Relaxed structures from a DFT study of H on O's site in a stack of monoclinic HfO2(010) between TiN(001) electrodes

They can include metastable forms and reference structures, such as a clean host or a free molecule. Learned potentials proposed many of the starting structures, and made any amorphous part.

A periodic cell (HHf56N60O111Ti60), relaxed in r2SCAN:
288
Lattice="10.59 0 0 3.6134 10.0883 0 0.1023 0.1834 29.9502" pbc="T T T"
Ti 3.32 1.371 0.043
N 10.087 4.466 0.007
Ti 8.053 4.885 0.046
N 5.983 5.29 0.036
Ti 3.917 5.793 0.016
N 12.444 6.144 0.037
Ti 10.421 6.567 0.007
Ti 6.302 7.397 0.041
Ti 8.678 9.081 0.028
N 6.603 9.465 0.032
N 9.441 0.233 0.079
Ti 7.399 0.648 0.066
N 5.335 1.075 0.08
Ti 9.724 2.348 0.088
Ti 5.731 3.163 0.071
Ti 1.502 4.102 0.081
N 10.736 8.652 0.077
Ti 4.503 9.826 0.083
Ti 12.723 8.236 0.179
N 3.296 1.494 2.101
Ti 1.239 1.915 2.109
N 9.775 2.357 2.135
Ti 7.725 2.781 2.142
N 5.669 3.185 2.128
Ti 3.612 3.616 2.08
N 1.553 4.021 2.127
Ti 10.095 4.467 2.127
N 8.035 4.874 2.124
Ti 5.983 5.293 2.123
N 3.925 5.705 2.115
N 10.4 6.553 2.143
Ti 8.345 6.968 2.13
N 6.3 7.377 2.122
Ti 4.254 7.789 2.104
N 12.767 8.23 2.147
N 8.652 9.064 2.147
Ti 6.615 9.471 2.142
N 4.542 9.901 2.132
Ti 9.457 0.267 2.171
N 7.407 0.667 2.154
Ti 5.346 1.071 2.169
Ti 12.448 6.109 2.154
Ti 10.687 8.646 2.183
Ti 3.298 1.506 4.227
N 1.248 1.922 4.219
Ti 9.782 2.351 4.24
Ti 5.667 3.197 4.231
N 3.615 3.599 4.223
Ti 1.56 4.031 4.229
N 4.24 7.803 4.231
Ti 4.544 9.9 4.234
N 9.468 0.248 4.258
Ti 7.418 0.668 4.279
N 5.357 1.083 4.256
N 7.726 2.771 4.255
N 10.094 4.452 4.268
Ti 8.041 4.873 4.267
N 5.985 5.281 4.255
Ti 3.933 5.698 4.254
N 12.461 6.128 4.264
Ti 10.402 6.553 4.296
N 8.353 6.965 4.274
Ti 6.295 7.373 4.263
Ti 12.771 8.232 4.266
N 10.716 8.654 4.289
Ti 8.668 9.052 4.279
N 6.604 9.483 4.255
Ti 5.363 1.097 6.343
N 3.306 1.496 6.333
Ti 1.26 1.936 6.313
Ti 3.615 3.582 6.347
N 3.931 5.697 6.327
N 4.554 9.908 6.335
Ti 9.487 0.259 6.355
N 7.424 0.675 6.388
N 9.787 2.352 6.352
Ti 7.719 2.781 6.362
N 5.668 3.185 6.4
N 1.567 4.029 6.352
Ti 10.099 4.455 6.429
N 8.039 4.861 6.391
Ti 5.992 5.27 6.386
Ti 12.462 6.132 6.385
N 10.415 6.553 6.39
Ti 8.362 6.951 6.433
N 6.298 7.37 6.36
Ti 4.248 7.801 6.352
N 12.782 8.238 6.361
Ti 10.713 8.654 6.423
N 8.667 9.072 6.376
Ti 6.611 9.471 6.385
Ti 3.919 5.683 8.339
Ti 7.437 0.793 8.448
Ti 3.292 1.516 8.395
N 1.27 1.936 8.391
Ti 9.843 2.315 8.415
Ti 1.619 4.01 8.4
Ti 10.502 6.53 8.436
Ti 6.216 7.326 8.405
N 4.251 7.794 8.448
Ti 12.867 8.267 8.406
Ti 8.658 9.173 8.401
Ti 4.541 9.927 8.394
N 9.504 0.267 8.527
N 5.366 1.086 8.474
N 7.719 2.773 8.485
N 3.591 3.579 8.457
Ti 7.98 4.752 8.461
N 6.604 9.434 8.546
Ti 5.61 3.13 8.551
N 10.115 4.449 8.62
N 12.514 6.165 8.614
N 8.383 6.954 8.583
N 10.717 8.681 8.577
N 5.949 5.26 8.685
H 3.862 5.451 10.245
O 3.277 1.262 10.435
O 9.998 2.334 10.511
O 4.538 9.905 10.481
O 7.731 0.631 10.564
O 8.069 4.894 10.617
O 6.405 7.258 10.627
O 12.713 8.352 10.598
O 5.163 3.38 10.668
O 1.68 4.366 10.696
O 10.508 6.604 10.737
Hf 8.387 6.872 10.707
Hf 10.694 8.908 10.712
Hf 6.44 9.443 10.716
Hf 10.152 4.256 10.794
O 8.622 8.963 10.753
Hf 9.717 0.431 11.126
Hf 5.634 5.24 11.137
Hf 2.388 6.411 11.083
Hf 3.129 2.936 11.398
O 4.299 6.748 12.091
O 1.539 2.524 12.63
O 9.671 4.224 12.816
O 3.946 4.263 12.785
O 11.02 9.046 12.828
O 6.252 9.191 12.805
O 13.906 9.236 12.84
O 9.221 1.439 12.927
O 4.109 1.697 12.896
O 6.571 4.549 12.892
O 8.5 6.827 12.888
O 12.313 6.223 12.969
Hf 4.678 8.057 13.659
Hf 10.647 2.705 13.847
Hf 5.355 3.057 13.831
Hf 9.932 7.8 13.969
Hf 8.215 5.046 14.103
Hf 3.701 0.22 14.233
Hf 2.813 5.214 14.279
Hf 12.606 9.98 14.256
O 4.539 6.253 14.797
O 5.499 1.204 14.86
O 10.671 1.041 15.004
O 9.945 6.118 14.96
O 8.573 8.826 15.121
O 1.462 3.809 15.182
O 6.791 3.742 15.27
O 5.923 8.851 15.293
O 4.165 3.749 15.354
O 9.391 3.716 15.375
O 3.287 8.673 15.371
O 11.211 8.733 15.396
O 2.784 1.226 15.647
O 7.268 6.237 15.582
O 8.111 1.14 15.691
O 12.605 6.176 15.863
Hf 5.566 5.193 16.328
Hf 6.404 0.156 16.364
Hf 10.856 5.1 16.441
Hf 4.691 10.143 16.427
Hf 8.131 2.874 16.823
Hf 7.276 7.915 16.775
Hf 2.839 2.9 16.85
Hf 12.591 7.915 16.903
O 5.556 6.901 17.438
O 1.125 1.837 17.49
O 6.396 1.838 17.494
O 10.844 6.855 17.532
O 4.278 4.296 17.844
O 8.712 9.296 17.755
O 1.635 4.261 17.943
O 6.914 4.301 17.905
O 9.568 4.257 17.887
O 3.424 9.313 17.888
O 6.09 9.315 17.938
O 11.353 9.327 17.986
O 3.766 1.84 18.291
O 9.039 1.823 18.325
O 8.188 6.873 18.289
O 2.914 6.884 18.389
Hf 5.507 2.919 18.985
Hf 10.786 2.876 19.004
Hf 4.663 7.923 19.014
Hf 9.925 7.934 18.981
Hf 2.934 5.135 19.444
Hf 8.208 5.124 19.421
Hf 7.367 10.19 19.407
Hf 12.64 10.188 19.443
O 10.782 1.146 20.07
O 5.504 1.162 20.077
O 4.691 6.174 20.063
O 9.939 6.2 20.09
O 6.806 3.747 20.438
O 1.504 3.755 20.442
O 5.933 8.813 20.442
O 9.438 3.737 20.542
O 3.293 8.798 20.537
O 8.578 8.816 20.513
O 11.219 8.794 20.487
O 4.162 3.753 20.554
O 2.863 1.152 20.886
O 7.292 6.2 20.881
O 12.636 6.193 20.942
O 8.146 1.15 20.955
Hf 1.104 0.148 21.577
Hf 6.404 0.131 21.598
Hf 5.604 5.139 21.594
Hf 10.876 5.144 21.561
Hf 2.886 2.847 22.041
Hf 7.297 7.915 21.987
Hf 12.61 7.938 22.022
Hf 8.22 2.854 22.108
O 1.147 1.865 22.669
O 10.912 6.838 22.727
O 5.558 6.888 22.68
O 6.451 1.803 22.807
O 9.604 4.345 23.017
O 3.433 9.396 23.036
O 1.741 4.26 23.087
O 4.312 4.283 23.096
O 6.938 4.254 23.088
O 6.112 9.342 23.061
O 8.717 9.344 23.07
O 11.392 9.311 23.11
O 8.236 6.866 23.426
O 9.265 1.833 23.535
O 3.733 1.832 23.592
O 2.934 6.968 23.586
Hf 10.882 3.052 24.213
Hf 9.931 7.91 24.162
Hf 4.696 8.111 24.163
Hf 5.459 2.907 24.273
Hf 3.001 5.213 24.546
Hf 8.173 5.155 24.596
Hf 7.34 10.074 24.624
Hf 12.609 10.105 24.65
O 5.201 1.249 25.517
O 11.862 4.801 25.457
O 4.728 6.555 25.519
O 0.929 1.854 25.638
O 9.379 3.78 25.622
O 6.802 3.914 25.598
O 9.622 6.354 25.571
O 8.557 8.724 25.591
O 11.144 8.885 25.563
O 5.865 9.062 25.604
O 4.137 3.956 25.715
O 3.302 8.876 25.684
O 7.981 1.35 25.766
Hf 10.006 10.157 26.63
Hf 6.046 5.433 26.918
Hf 10.535 4.856 27.054
Hf 7.925 2.861 27.228
Hf 8.509 7.269 27.241
Hf 4.572 8.123 27.235
Hf 1.182 1.825 27.636
O 8.144 5.064 27.73
O 3.206 1.815 27.803
Hf 3.735 3.743 27.789
O 6.449 7.362 27.751
O 9.894 2.801 27.886
O 5.855 3.514 27.891
O 1.659 4.037 27.883
O 4.142 5.924 27.853
O 10.399 6.645 27.931
O 4.524 9.985 27.939
O 8.926 9.151 27.989
O 7.349 1.075 28.062
N 4.306 7.99 29.765
N 1.312 2.061 29.899
N 7.831 2.971 29.908
N 3.713 3.785 29.9
N 8.443 7.151 29.888

A periodic cell (HHf56N60O111Ti60), relaxed in r2SCAN:
288
Lattice="10.59 0 0 3.6134 10.0883 0 0.1023 0.1834 29.9502" pbc="T T T"
Ti 3.372 1.385 0.046
N 10.137 4.477 0.01
Ti 8.101 4.896 0.048
N 6.036 5.301 0.045
Ti 3.969 5.804 0.023
N 12.497 6.155 0.039
Ti 10.475 6.578 0.004
Ti 6.353 7.413 0.044
Ti 8.729 9.09 0.028
N 6.655 9.475 0.035
N 9.494 0.246 0.078
Ti 7.45 0.661 0.064
N 5.385 1.087 0.082
Ti 9.776 2.358 0.087
Ti 5.778 3.174 0.066
Ti 1.552 4.116 0.081
N 10.788 8.662 0.077
Ti 4.555 9.839 0.085
Ti 12.778 8.248 0.183
N 3.354 1.51 2.106
Ti 1.299 1.931 2.111
N 9.834 2.371 2.137
Ti 7.781 2.795 2.135
N 5.726 3.202 2.131
Ti 3.671 3.628 2.075
N 1.613 4.036 2.129
Ti 10.153 4.48 2.134
N 8.092 4.888 2.126
Ti 6.039 5.305 2.137
N 3.984 5.719 2.12
N 10.458 6.567 2.141
Ti 8.402 6.98 2.127
N 6.358 7.391 2.125
Ti 4.312 7.807 2.112
N 8.711 9.078 2.148
Ti 6.671 9.489 2.143
N 4.6 9.918 2.136
Ti 9.517 0.281 2.171
N 7.466 0.68 2.155
Ti 5.404 1.09 2.17
Ti 12.509 6.125 2.16
N 12.825 8.245 2.152
Ti 10.747 8.66 2.181
N 5.425 1.096 4.249
Ti 3.361 1.532 4.227
N 1.315 1.942 4.224
Ti 9.85 2.367 4.244
N 3.682 3.621 4.242
Ti 1.638 4.047 4.239
N 4.306 7.824 4.238
Ti 4.611 9.925 4.241
N 9.536 0.265 4.265
Ti 7.488 0.677 4.275
N 7.797 2.785 4.253
Ti 5.734 3.213 4.255
N 10.164 4.469 4.262
Ti 8.112 4.894 4.276
N 6.052 5.302 4.265
Ti 3.992 5.713 4.256
N 12.527 6.149 4.27
Ti 10.467 6.573 4.292
N 8.419 6.984 4.277
Ti 6.364 7.399 4.268
Ti 12.836 8.252 4.266
N 10.782 8.668 4.288
Ti 8.733 9.064 4.281
N 6.671 9.505 4.26
Ti 5.437 1.106 6.327
N 3.381 1.522 6.334
Ti 1.334 1.959 6.319
N 4.63 9.941 6.347
Ti 9.564 0.27 6.365
N 7.5 0.687 6.367
N 9.869 2.372 6.357
Ti 7.805 2.795 6.376
N 5.757 3.208 6.363
Ti 3.713 3.625 6.399
N 1.653 4.053 6.351
Ti 10.192 4.471 6.398
N 8.12 4.88 6.377
Ti 6.05 5.315 6.36
N 4.005 5.728 6.375
Ti 12.553 6.165 6.389
N 10.488 6.569 6.4
Ti 8.421 6.96 6.438
N 6.371 7.403 6.379
Ti 4.322 7.831 6.355
N 12.855 8.26 6.367
Ti 10.788 8.671 6.423
N 8.735 9.083 6.373
Ti 6.674 9.496 6.391
Ti 7.505 0.754 8.405
N 5.45 1.078 8.444
Ti 3.381 1.507 8.406
N 1.343 1.975 8.401
Ti 9.905 2.381 8.419
Ti 5.783 3.058 8.411
Ti 1.663 4.021 8.403
Ti 8.206 4.785 8.422
Ti 3.967 5.793 8.428
Ti 6.299 7.482 8.443
Ti 12.933 8.307 8.416
Ti 8.723 9.173 8.394
Ti 4.634 9.957 8.415
Ti 10.567 6.518 8.46
N 4.318 7.851 8.472
N 9.576 0.301 8.591
N 7.822 2.774 8.55
N 3.748 3.618 8.559
N 10.244 4.458 8.617
N 6.099 5.311 8.584
N 12.581 6.219 8.606
N 8.443 6.949 8.605
N 10.784 8.698 8.582
N 6.686 9.522 8.59
H 5.835 5.25 9.585
O 3.352 1.486 10.463
O 9.698 2.422 10.521
O 5.801 3.14 10.534
O 1.903 4.283 10.461
O 4.669 9.995 10.504
O 7.646 0.727 10.625
O 8.337 4.716 10.626
O 6.433 7.502 10.569
O 12.762 8.437 10.609
O 10.526 6.628 10.691
Hf 8.248 6.76 10.741
Hf 10.706 8.867 10.703
Hf 3.791 3.38 10.773
O 8.676 8.896 10.798
Hf 6.603 9.611 10.832
Hf 12.864 6.392 11.013
Hf 9.841 0.389 11.093
Hf 7.675 2.813 11.195
Hf 10.618 4.178 11.197
O 11.528 2.626 12.307
O 11.927 5.431 12.623
O 3.485 6.763 12.619
O 8.844 1.468 12.814
O 3.927 3.931 12.773
O 10.985 8.881 12.829
O 6.155 9.177 12.847
O 13.914 9.461 12.848
O 4.492 1.245 12.929
O 6.877 3.603 12.943
O 9.462 4.121 12.884
O 8.349 6.711 12.896
Hf 4.545 8.099 13.743
Hf 10.554 2.718 13.947
Hf 5.236 2.837 13.934
Hf 2.837 5.234 14.023
Hf 9.76 7.747 13.974
Hf 8.063 4.93 14.177
Hf 12.408 10.009 14.187
Hf 3.608 0.134 14.315
O 4.591 6.247 14.782
O 9.846 6.068 14.924
O 10.421 1.036 15.031
O 11.923 3.768 15.119
O 8.474 8.778 15.155
O 5.109 1.276 15.35
O 3.979 3.835 15.335
O 3.172 8.665 15.292
O 9.247 3.714 15.416
O 6.608 3.757 15.387
O 11.087 8.735 15.383
O 5.81 8.821 15.365
O 2.493 1.282 15.473
O 7.879 1.183 15.586
O 7.203 6.209 15.612
O 12.517 6.182 15.649
Hf 5.429 5.183 16.33
Hf 10.819 5.07 16.386
Hf 4.569 10.156 16.411
Hf 6.317 0.122 16.451
Hf 2.79 2.862 16.799
Hf 7.195 7.857 16.824
Hf 12.519 7.85 16.833
Hf 8.034 2.849 16.879
O 1.087 1.804 17.499
O 10.811 6.806 17.499
O 5.51 6.867 17.491
O 6.445 1.742 17.672
O 8.639 9.238 17.807
O 1.608 4.237 17.881
O 4.236 4.247 17.859
O 9.533 4.227 17.889
O 3.344 9.267 17.851
O 6.006 9.31 17.943
O 6.867 4.255 17.964
O 11.304 9.267 17.979
O 3.741 1.786 18.231
O 9.046 1.765 18.266
O 2.875 6.829 18.312
O 8.157 6.821 18.299
Hf 5.453 2.894 19.013
Hf 10.749 2.857 18.984
Hf 4.594 7.916 19.008
Hf 9.888 7.884 18.985
Hf 2.892 5.109 19.42
Hf 8.168 5.082 19.434
Hf 7.31 10.163 19.403
Hf 12.587 10.157 19.428
O 10.722 1.125 20.069
O 5.405 1.155 20.138
O 4.626 6.166 20.071
O 9.908 6.166 20.094
O 1.467 3.743 20.411
O 5.885 8.792 20.444
O 6.76 3.72 20.474
O 9.402 3.702 20.542
O 3.236 8.777 20.515
O 8.538 8.785 20.512
O 11.171 8.773 20.485
O 4.114 3.742 20.556
O 2.795 1.148 20.86
O 8.09 1.139 20.925
O 7.252 6.181 20.88
O 12.594 6.181 20.917
Hf 1.063 0.138 21.564
Hf 5.565 5.13 21.588
Hf 10.853 5.117 21.556
Hf 9.978 10.202 21.593
Hf 2.864 2.822 22.04
Hf 7.267 7.898 21.986
Hf 12.577 7.912 22.017
Hf 8.188 2.83 22.11
O 1.127 1.847 22.671
O 10.891 6.812 22.726
O 5.533 6.875 22.683
O 6.444 1.777 22.826
O 9.584 4.325 23.017
O 3.407 9.374 23.021
O 1.726 4.243 23.075
O 6.918 4.24 23.097
O 4.296 4.268 23.096
O 6.09 9.335 23.057
O 8.693 9.329 23.072
O 11.37 9.289 23.105
O 8.219 6.855 23.425
O 9.256 1.812 23.529
O 3.729 1.817 23.579
O 2.917 6.953 23.583
Hf 10.874 3.036 24.212
Hf 9.918 7.901 24.159
Hf 4.681 8.104 24.156
Hf 5.456 2.904 24.274
Hf 2.999 5.199 24.539
Hf 8.175 5.141 24.589
Hf 7.336 10.065 24.617
Hf 12.596 10.087 24.638
O 11.863 4.789 25.447
O 5.194 1.244 25.515
O 4.736 6.554 25.516
O 0.964 1.861 25.636
O 9.386 3.768 25.625
O 6.811 3.908 25.602
O 9.628 6.345 25.566
O 8.556 8.72 25.595
O 11.136 8.878 25.559
O 5.865 9.047 25.601
O 4.143 3.954 25.716
O 3.304 8.88 25.68
O 7.987 1.345 25.76
Hf 10.015 10.165 26.627
Hf 6.074 5.437 26.919
Hf 10.555 4.853 27.053
Hf 7.953 2.859 27.224
Hf 8.539 7.268 27.24
Hf 4.605 8.132 27.22
Hf 1.221 1.831 27.632
O 8.178 5.066 27.73
O 3.244 1.823 27.807
Hf 3.767 3.753 27.793
O 6.482 7.368 27.75
O 9.93 2.804 27.885
O 5.891 3.52 27.895
O 1.693 4.049 27.88
O 4.181 5.936 27.86
O 10.435 6.644 27.925
O 4.567 9.989 27.938
O 8.96 9.151 27.993
O 7.38 1.074 28.059
N 4.359 8.001 29.78
N 1.362 2.074 29.901
N 7.88 2.981 29.908
N 3.762 3.799 29.904
N 8.493 7.161 29.89

A periodic cell (HHf56N60O111Ti60), relaxed in r2SCAN:
288
Lattice="10.59 0 0 3.6134 10.0883 0 0.1023 0.1834 29.9502" pbc="T T T"
Ti 3.301 1.382 0.027
Ti 8.034 4.896 0.03
N 5.966 5.302 0.019
Ti 3.899 5.806 -0.001
N 12.426 6.158 0.021
Ti 6.287 7.406 0.028
Ti 8.658 9.096 0.011
N 6.585 9.478 0.021
N 9.422 0.246 0.067
Ti 7.381 0.662 0.056
N 5.315 1.087 0.069
Ti 9.708 2.359 0.075
Ti 5.711 3.178 0.057
Ti 1.486 4.116 0.064
N 10.716 8.667 0.067
Ti 4.482 9.837 0.07
Ti 12.703 8.252 0.166
N 7.385 0.683 2.143
N 3.273 1.509 2.085
Ti 1.216 1.927 2.093
N 9.752 2.372 2.121
Ti 7.703 2.796 2.13
N 5.647 3.2 2.113
Ti 3.592 3.63 2.067
N 1.53 4.035 2.104
Ti 10.07 4.48 2.114
N 8.013 4.889 2.109
Ti 5.961 5.308 2.11
N 3.904 5.72 2.096
Ti 12.426 6.126 2.143
N 10.376 6.569 2.122
Ti 8.323 6.983 2.119
N 6.278 7.392 2.104
Ti 4.232 7.807 2.09
N 12.743 8.246 2.131
N 8.63 9.08 2.133
Ti 6.591 9.486 2.131
N 4.519 9.916 2.119
Ti 9.435 0.282 2.159
Ti 5.324 1.086 2.155
Ti 10.662 8.664 2.167
N 9.44 0.264 4.248
N 5.33 1.101 4.24
Ti 3.272 1.524 4.211
N 1.22 1.94 4.2
Ti 9.754 2.366 4.224
N 7.699 2.788 4.239
Ti 5.64 3.216 4.213
N 3.589 3.618 4.199
Ti 1.534 4.041 4.2
N 10.066 4.468 4.245
N 5.957 5.3 4.237
Ti 3.907 5.715 4.231
N 12.435 6.145 4.228
Ti 6.269 7.391 4.243
N 4.214 7.822 4.212
Ti 12.743 8.256 4.241
N 6.577 9.5 4.237
Ti 4.516 9.919 4.22
Ti 7.392 0.683 4.265
Ti 8.011 4.89 4.251
Ti 10.373 6.571 4.269
N 8.325 6.983 4.254
N 10.689 8.671 4.271
Ti 8.642 9.071 4.267
Ti 9.453 0.284 6.345
Ti 5.335 1.118 6.324
N 3.275 1.516 6.318
Ti 1.225 1.948 6.291
N 9.754 2.371 6.343
Ti 7.69 2.8 6.344
Ti 3.582 3.609 6.314
N 1.536 4.045 6.32
N 3.901 5.719 6.329
Ti 12.431 6.143 6.317
N 6.267 7.393 6.344
Ti 4.214 7.825 6.326
N 12.751 8.255 6.349
N 4.522 9.929 6.326
N 7.393 0.694 6.383
N 5.636 3.207 6.377
Ti 10.066 4.466 6.389
N 8.008 4.881 6.377
Ti 5.96 5.29 6.361
N 10.382 6.568 6.368
Ti 8.326 6.973 6.398
Ti 10.688 8.668 6.402
N 8.638 9.092 6.362
Ti 6.579 9.497 6.354
Ti 7.397 0.816 8.45
N 5.334 1.112 8.449
Ti 3.264 1.532 8.383
N 1.234 1.949 8.352
Ti 9.808 2.368 8.422
N 3.567 3.609 8.399
Ti 1.6 4.026 8.396
Ti 7.941 4.788 8.446
Ti 3.857 5.746 8.361
N 12.452 6.155 8.435
Ti 10.475 6.524 8.41
Ti 6.189 7.381 8.392
N 4.213 7.818 8.426
Ti 12.824 8.234 8.413
Ti 8.621 9.188 8.385
Ti 4.513 9.937 8.387
N 9.473 0.294 8.514
N 7.679 2.8 8.463
Ti 5.569 3.155 8.525
N 8.345 6.979 8.541
N 10.685 8.689 8.548
N 6.576 9.481 8.528
N 10.076 4.473 8.619
N 5.915 5.295 8.608
O 3.246 1.324 10.417
H 3.855 5.734 10.421
O 9.909 2.409 10.479
O 1.658 4.069 10.461
O 6.379 7.386 10.476
O 12.707 8.434 10.536
O 4.514 9.925 10.473
O 7.655 0.627 10.551
O 5.14 3.398 10.589
O 7.896 4.959 10.595
O 10.356 6.586 10.622
Hf 8.328 6.913 10.712
Hf 10.699 8.856 10.689
O 8.607 8.995 10.72
Hf 10.32 4.34 10.841
Hf 6.422 9.511 10.794
Hf 9.668 0.499 11.052
Hf 5.785 5.17 11.128
Hf 3.143 3.005 11.419
Hf 2.955 7.001 11.798
O 4.949 6.726 12.295
O 1.573 2.549 12.644
O 12.297 5.821 12.732
O 9.679 4.177 12.801
O 4.056 4.285 12.804
O 11.056 8.892 12.787
O 3.294 8.976 12.758
O 6.296 9.284 12.838
O 9.299 1.344 12.909
O 4.149 1.712 12.914
O 6.675 4.387 12.889
O 8.476 6.812 12.879
Hf 10.711 2.707 13.873
Hf 5.388 3.053 13.872
Hf 4.77 7.941 13.884
Hf 9.898 7.789 13.99
Hf 8.24 5.003 14.114
Hf 3.737 0.248 14.257
Hf 2.929 5.314 14.289
Hf 12.695 9.911 14.251
O 10.76 0.971 14.936
O 5.561 1.186 14.869
O 10.015 6.085 14.904
O 4.713 6.199 14.972
O 1.467 3.777 15.231
O 8.601 8.831 15.155
O 6.836 3.727 15.319
O 4.195 3.746 15.391
O 9.417 3.697 15.377
O 11.25 8.718 15.376
O 5.994 8.846 15.392
O 3.338 8.687 15.461
O 7.375 6.213 15.638
O 8.189 1.098 15.696
O 2.812 1.233 15.678
O 12.621 6.183 15.868
Hf 6.455 0.135 16.366
Hf 5.643 5.139 16.419
Hf 10.889 5.086 16.43
Hf 4.732 10.148 16.471
Hf 8.179 2.841 16.833
Hf 2.86 2.922 16.846
Hf 7.326 7.896 16.814
Hf 12.614 7.903 16.933
O 1.133 1.843 17.496
O 6.435 1.818 17.498
O 5.638 6.873 17.519
O 10.86 6.851 17.533
O 8.75 9.283 17.774
O 9.604 4.24 17.891
O 4.317 4.282 17.89
O 3.461 9.309 17.938
O 1.665 4.268 17.966
O 6.972 4.255 17.96
O 6.116 9.314 17.982
O 11.388 9.316 18.001
O 3.789 1.836 18.308
O 8.234 6.859 18.339
O 9.07 1.809 18.351
O 2.951 6.87 18.402
Hf 5.54 2.889 19.004
Hf 10.818 2.874 19.016
Hf 4.7 7.913 19.034
Hf 9.958 7.921 18.996
Hf 8.247 5.108 19.445
Hf 7.395 10.187 19.419
Hf 2.965 5.122 19.463
Hf 12.675 10.176 19.461
O 5.537 1.145 20.091
O 10.814 1.142 20.088
O 4.706 6.168 20.101
O 9.979 6.186 20.11
O 1.535 3.744 20.462
O 6.832 3.728 20.474
O 5.961 8.801 20.471
O 8.608 8.806 20.532
O 11.249 8.782 20.504
O 4.193 3.736 20.574
O 9.47 3.724 20.56
O 3.322 8.791 20.568
O 2.89 1.14 20.907
O 7.318 6.183 20.902
O 8.172 1.137 20.975
O 12.66 6.184 20.96
Hf 1.126 0.141 21.59
Hf 5.625 5.127 21.606
Hf 10.904 5.135 21.577
Hf 10.042 10.204 21.611
Hf 2.906 2.839 22.048
Hf 7.318 7.909 21.992
Hf 12.632 7.932 22.03
Hf 8.232 2.847 22.112
O 1.164 1.86 22.683
O 10.935 6.827 22.747
O 5.583 6.877 22.702
O 6.464 1.792 22.82
O 9.615 4.341 23.03
O 6.951 4.24 23.107
O 1.756 4.251 23.099
O 4.326 4.277 23.108
O 6.132 9.334 23.075
O 8.736 9.338 23.085
O 11.411 9.302 23.124
O 3.453 9.395 23.056
O 8.256 6.86 23.436
O 9.279 1.826 23.546
O 3.746 1.827 23.607
O 2.956 6.963 23.596
Hf 10.889 3.045 24.212
Hf 9.949 7.903 24.168
Hf 4.717 8.102 24.164
Hf 5.472 2.899 24.274
Hf 3.006 5.207 24.547
Hf 8.18 5.151 24.597
Hf 7.351 10.07 24.631
Hf 12.624 10.102 24.655
O 5.209 1.247 25.529
O 11.865 4.799 25.462
O 4.744 6.553 25.527
O 0.92 1.841 25.639
O 9.378 3.777 25.629
O 6.802 3.919 25.608
O 9.627 6.349 25.581
O 8.567 8.718 25.596
O 11.157 8.879 25.573
O 5.871 9.063 25.616
O 4.139 3.954 25.719
O 3.307 8.864 25.694
O 7.984 1.348 25.768
Hf 10.012 10.152 26.629
Hf 6.041 5.437 26.921
Hf 10.529 4.866 27.047
Hf 7.919 2.865 27.22
Hf 8.501 7.274 27.236
Hf 4.57 8.131 27.225
Hf 1.17 1.831 27.628
O 8.138 5.068 27.734
O 3.194 1.821 27.804
Hf 3.725 3.75 27.775
O 4.127 5.931 27.849
O 6.443 7.367 27.756
O 9.884 2.804 27.886
O 5.843 3.517 27.891
O 1.649 4.043 27.881
O 10.391 6.658 27.929
O 4.507 9.993 27.937
O 8.91 9.163 27.986
O 7.34 1.083 28.061
N 4.289 8.001 29.758
N 1.294 2.072 29.891
N 7.814 2.983 29.902
N 3.696 3.797 29.89
N 10.173 4.661 29.946
Ti 10.506 6.763 29.942
N 8.426 7.163 29.877
